Relaxed structures: I41/amd Sn(110) on P63/mmc Nb2AlC(0001)

4 cells of Sn(110) on 6 of Nb2AlC(0001), with [001] along [11-20]; the film is strained by −2.5% and −2.8% in the plane and +2.3% along its normal. The learned potential PET-MAD placed the film on the substrate, for up to three pairs of terminations. DFT then relaxed up to 6 Å on each side of the interface, with the rest of the substrate held and the rest of the film rigid, and the same atoms of each slab alone.

The interface (Al12C12Nb24Sn24), relaxed in r2SCAN+rVV10:
72
Lattice="3.0966 0 0 0 16.0904 0 0 0 38.4" pbc="T T F"
Al 0.005 1.786 6.924
Al 1.553 4.467 6.924
Al 0.005 7.149 6.924
Al 1.553 9.831 6.924
Al 0.005 12.512 6.924
Al 1.553 15.194 6.924
Nb 1.547 0.892 9.139
Nb 3.095 3.574 9.139
Nb 1.547 6.255 9.139
Nb 3.095 8.937 9.139
Nb 1.547 11.619 9.139
Nb 3.095 14.3 9.139
C 3.096 0 10.376
C 1.547 2.682 10.376
C 3.096 5.364 10.376
C 1.547 8.045 10.376
C 3.096 10.727 10.376
C 1.547 13.409 10.376
Nb 0 1.788 11.629
Nb 1.548 4.47 11.629
Nb 0 7.151 11.629
Nb 1.548 9.833 11.629
Nb 0 12.515 11.629
Nb 1.548 15.196 11.629
Al 1.548 0.894 13.859
Al 0 3.576 13.859
Al 1.548 6.257 13.859
Al 0 8.939 13.859
Al 1.548 11.621 13.859
Al 0 14.303 13.859
Nb 3.088 1.796 16.118
Nb 1.549 4.47 16.091
Nb 0.009 7.173 16.097
Nb 1.559 9.845 16.115
Nb 3.095 12.518 16.09
Nb 1.541 15.222 16.098
C 0.004 5.371 17.313
C 1.545 13.416 17.311
C 3.081 0.008 17.361
C 1.541 2.691 17.391
C 1.569 8.053 17.356
C 0.008 10.74 17.392
Nb 1.527 0.889 18.593
Nb 3.092 3.617 18.572
Nb 1.552 6.241 18.555
Nb 0.027 8.935 18.583
Nb 1.553 11.662 18.576
Nb 3.093 14.284 18.551
Sn 2.996 1.67 20.932
Sn 0.011 5.758 20.938
Sn 1.667 9.711 20.919
Sn 1.526 13.859 20.938
Sn 1.444 11.764 23.021
Sn 0.132 3.694 23.055
Sn 2.497 7.772 23.212
Sn 2.09 15.819 23.16
Sn 1.115 1.657 25.264
Sn 2.666 5.687 25.312
Sn 1.085 9.696 25.267
Sn 2.425 13.774 25.303
Sn 2.124 3.606 27.36
Sn 0.576 7.629 27.36
Sn 2.124 11.651 27.36
Sn 0.576 15.674 27.36
Sn 2.896 1.595 29.53
Sn 1.348 5.618 29.53
Sn 2.896 9.64 29.53
Sn 1.348 13.663 29.53
Sn 0.582 3.603 31.581
Sn 2.131 7.626 31.581
Sn 0.582 11.649 31.581
Sn 2.131 15.671 31.581

The strained slab of I41/amd Sn(110) alone (Sn24), relaxed in r2SCAN+rVV10:
24
Lattice="3.0966 0 0 0 16.0904 0 0 0 24" pbc="T T F"
Sn 0.442 1.304 6.747
Sn 1.983 5.329 6.748
Sn 0.441 9.35 6.748
Sn 1.995 13.374 6.746
Sn 0.528 3.466 8.779
Sn 2.083 7.49 8.78
Sn 0.544 11.512 8.777
Sn 2.071 15.535 8.779
Sn 1.865 1.521 10.933
Sn 0.306 5.542 10.933
Sn 1.854 9.566 10.932
Sn 0.321 13.589 10.931
Sn 2.177 3.644 13.029
Sn 0.628 7.667 13.029
Sn 2.177 11.689 13.029
Sn 0.628 15.712 13.029
Sn 2.949 1.633 15.199
Sn 1.4 5.655 15.199
Sn 2.949 9.678 15.199
Sn 1.4 13.701 15.199
Sn 0.635 3.641 17.25
Sn 2.183 7.664 17.25
Sn 0.635 11.687 17.25
Sn 2.183 15.709 17.25
